Relaxed surfaces of ScHfRhRu (F-43m)

Miller indices refer to the conventional cell with roughly a = 6.4 Å. A slab's termination, or an adsorbate's site, needn't be the most stable one. Unless it was free, the lattice is the bulk crystal's, which may come from another functional.

A (110) slab (7 Hf, 7 Rh, 7 Ru and 7 Sc atoms), relaxed in r2SCAN:
28
Lattice="4.5527 0 0 0 6.4385 0 0 0 28.658" pbc="T T F"
Sc 0 6.425 7.368
Hf 0 3.222 7.57
Rh 2.276 1.635 7.665
Ru 2.276 4.796 7.672
Hf 2.276 6.435 9.724
Ru 0 1.611 9.781
Sc 2.276 3.223 9.788
Rh 0 4.835 9.79
Sc 0 0.006 12.036
Rh 2.276 1.609 12.069
Hf 0 3.221 12.053
Ru 2.276 4.832 12.075
Ru 0 1.608 14.329
Sc 2.276 3.22 14.329
Rh 0 4.833 14.329
Hf 2.276 6.438 14.329
Sc 0 0.006 16.622
Rh 2.276 1.609 16.589
Hf 0 3.221 16.605
Ru 2.276 4.832 16.583
Ru 0 1.611 18.877
Sc 2.276 3.223 18.87
Rh 0 4.835 18.868
Hf 2.276 6.435 18.934
Rh 2.276 1.635 20.993
Ru 2.276 4.796 20.986
Hf 0 3.222 21.088
Sc 0 6.425 21.29

A (111) slab (4 Hf, 4 Rh, 4 Ru and 4 Sc atoms), relaxed in r2SCAN with the first 6 atoms held:
16
Lattice="4.5527 0 0 -2.2763 3.9427 0 0 0 28.9397" pbc="T T F"
Ru 2.276 1.314 12.147
Hf 0 0 13.076
Rh 0 2.628 14.005
Sc 2.276 1.314 14.934
Ru 0 0 15.864
Hf 0 2.628 16.793
Sc 0 0 7.534
Ru 0 2.628 8.555
Hf 2.276 1.314 9.317
Rh 0 0 10.295
Sc 0 2.628 11.197
Rh 2.276 1.314 17.719
Sc 0 0 18.647
Ru 0 2.628 19.551
Hf 2.276 1.314 20.495
Rh 0 0 21.138

A (331) slab (7 Hf, 7 Rh, 7 Ru and 7 Sc atoms), relaxed in r2SCAN with the first 10 atoms held:
28
Lattice="4.5527 0 0 2.2763 9.9223 0 0 0 24.9703" pbc="T T F"
Ru 2.276 5.745 10.823
Hf 4.553 4.178 11.193
Rh 2.276 2.611 11.562
Sc 4.553 1.044 11.931
Ru 4.553 9.4 12.301
Hf 2.276 7.833 12.67
Rh 4.553 6.267 13.039
Sc 2.276 4.7 13.408
Ru 4.553 3.133 13.778
Hf 2.276 1.567 14.147
Sc 4.553 0.057 7.604
Ru 4.553 8.38 8.089
Hf 2.276 6.775 8.32
Sc 2.276 3.556 8.828
Rh 4.553 5.23 8.774
Ru 4.553 2.012 9.427
Hf 2.276 0.522 9.723
Rh 2.276 8.863 10.11
Sc 4.553 7.311 10.461
Rh 4.553 0.004 14.503
Sc 4.553 8.369 14.83
Ru 2.276 6.773 15.225
Hf 4.553 5.266 15.641
Rh 2.276 3.67 15.827
Sc 4.553 2.102 16.444
Ru 2.276 0.48 16.542
Hf 2.276 8.826 16.968
Rh 4.553 7.441 17.205

A (211) slab (8 Hf, 8 Rh, 8 Ru and 8 Sc atoms), relaxed in r2SCAN with the first 16 atoms held:
32
Lattice="4.5527 0 0 0 11.1517 0 0 0 24.1997" pbc="T T F"
Hf 2.276 1.859 10.128
Rh 2.276 4.647 10.128
Sc 2.276 7.434 10.128
Ru 2.276 10.222 10.128
Rh 0 0.929 11.443
Sc 0 3.717 11.443
Ru 0 6.505 11.443
Hf 0 9.293 11.443
Sc 2.276 0 12.757
Ru 2.276 2.788 12.757
Hf 2.276 5.576 12.757
Rh 2.276 8.364 12.757
Hf 0 1.859 14.071
Rh 0 4.647 14.071
Sc 0 7.434 14.071
Ru 0 10.222 14.071
Sc 2.276 3.771 7.53
Rh 2.276 0.83 7.738
Hf 2.276 9.307 7.658
Ru 2.276 6.517 7.762
Sc 0 0.113 8.715
Hf 0 5.647 8.79
Rh 0 8.48 8.822
Ru 0 2.906 8.855
Rh 2.276 0.795 15.356
Ru 2.276 6.399 15.373
Hf 2.276 9.219 15.404
Sc 2.276 3.609 15.491
Rh 0 8.384 16.432
Ru 0 2.883 16.455
Hf 0 5.505 16.561
Sc 0 11.139 16.657
